Relaxed crystal structures

Rb3NaO2 (Ibam), relaxed in r2SCAN+rVV10:
{"group": "Ibam", "cell": {"a": 6.504, "b": 12.908, "c": 6.843}, "sites": [["Rb", "4a", 0, 0, 0.25], ["Rb", "8g", 0, 0.2563, 0.25], ["Na", "4d", 0.5, 0, 0], ["O", "8j", 0.2408, 0.377, 0]]}

RbMgAs (P63/mmc), relaxed in r2SCAN+rVV10:
{"group": "P6_3/mmc", "cell": {"a": 4.483, "c": 10.813}, "sites": [["Rb", "2a", 0, 0, 0], ["Mg", "2c", "1/3", "2/3", 0.25], ["As", "2d", "1/3", "2/3", 0.75]]}

RbNaO (R-3m), relaxed in r2SCAN+rVV10:
{"group": "R-3m", "cell": {"a": 3.981, "c": 27.29}, "sites": [["Rb", "6c", 0, 0, 0.1075], ["Na", "6c", 0, 0, 0.3052], ["O", "6c", 0, 0, 0.3909]]}

RbBeAs (C2/m), relaxed in r2SCAN+rVV10:
{"group": "C2/m", "cell": {"a": 13.425, "b": 3.836, "c": 6.282, "beta": 105.44}, "sites": [["Rb", "4i", 0.41, 0, 0.6908], ["Be", "4i", 0.2836, 0, 0.0819], ["As", "4i", 0.1399, 0, 0.8011]]}

Rb3NaBe4As4 (Cm), relaxed in r2SCAN+rVV10:
{"group": "Im", "cell": {"a": 13.923, "b": 3.819, "c": 11.707, "beta": 103.84}, "sites": [["Na", "2a", 0.42, 0, 0.335], ["Rb", "2a", 0.4651, 0, 0.8428], ["Rb", "2a", 0.6312, 0, 0.6335], ["Rb", "2a", 0.6426, 0, 0.168], ["Be", "2a", 0.3518, 0, 0.0685], ["Be", "2a", 0.3313, 0, 0.5294], ["Be", "2a", 0.7629, 0, 0.9472], ["Be", "2a", 0.7938, 0, 0.4793], ["As", "2a", 0.185, 0, 0.3984], ["As", "2a", 0.2233, 0, 0.9138], ["As", "2a", 0.9241, 0, 0.6364], ["As", "2a", 0.9119, 0, 0.0735]]}

Rb3LiBe4As4 (Cm), relaxed in r2SCAN+rVV10:
{"group": "Im", "cell": {"a": 13.988, "b": 3.811, "c": 11.42, "beta": 102.75}, "sites": [["Li", "2a", 0.405, 0, 0.3], ["Rb", "2a", 0.5018, 0, 0.8213], ["Rb", "2a", 0.6479, 0, 0.5886], ["Rb", "2a", 0.6734, 0, 0.1606], ["Be", "2a", 0.3901, 0, 0.0686], ["Be", "2a", 0.3553, 0, 0.5085], ["Be", "2a", 0.7916, 0, 0.9197], ["Be", "2a", 0.8397, 0, 0.4762], ["As", "2a", 0.2172, 0, 0.363], ["As", "2a", 0.2758, 0, 0.9011], ["As", "2a", 0.9539, 0, 0.6508], ["As", "2a", 0.932, 0, 0.0573]]}

Rb3LiBe4As4 (Cm), relaxed in r2SCAN+rVV10:
{"group": "Cm", "cell": {"a": 15.873, "b": 3.814, "c": 10.016, "beta": 96.82}, "sites": [["Rb", "2a", 0, 0, 0], ["Rb", "2a", 0.0427, 0, 0.3796], ["Rb", "2a", 0.2259, 0, 0.8338], ["Li", "2a", 0.316, 0, 0.4318], ["Be", "2a", 0.2319, 0, 0.1754], ["Be", "2a", 0.4164, 0, 0.6545], ["Be", "2a", 0.8054, 0, 0.188], ["Be", "2a", 0.9867, 0, 0.676], ["As", "2a", 0.3751, 0, 0.1934], ["As", "2a", 0.5554, 0, 0.7047], ["As", "2a", 0.6637, 0, 0.1701], ["As", "2a", 0.8446, 0, 0.621]]}

Rb3LiBe4As4 (P21/m), relaxed in r2SCAN+rVV10:
{"group": "P2_1/m", "cell": {"a": 13.86, "b": 3.815, "c": 11.665, "beta": 103.2}, "sites": [["Li", "2e", 0.0892, 0.25, 0.0568], ["Rb", "2e", 0.1507, 0.25, 0.5968], ["Rb", "2e", 0.3325, 0.25, 0.9283], ["Rb", "2e", 0.3275, 0.25, 0.3809], ["Be", "2e", 0.0313, 0.25, 0.2643], ["Be", "2e", 0.026, 0.25, 0.8244], ["Be", "2e", 0.497, 0.25, 0.2214], ["Be", "2e", 0.4364, 0.25, 0.6965], ["As", "2e", 0.9023, 0.25, 0.1026], ["As", "2e", 0.9017, 0.25, 0.6683], ["As", "2e", 0.5801, 0.25, 0.8294], ["As", "2e", 0.6424, 0.25, 0.3534]]}

Rb3LiBe4As4 (P-3m1), relaxed in r2SCAN+rVV10:
{"group": "P-3m1", "cell": {"a": 3.857, "c": 20.188}, "sites": [["Li", "1a", 0, 0, 0], ["Rb", "2c", 0, 0, 0.226], ["Rb", "1b", 0, 0, 0.5], ["As", "2d", "1/3", "2/3", 0.0906], ["Be", "2d", "1/3", "2/3", 0.916], ["Be", "2d", "1/3", "2/3", 0.363], ["As", "2d", "1/3", "2/3", 0.637]]}
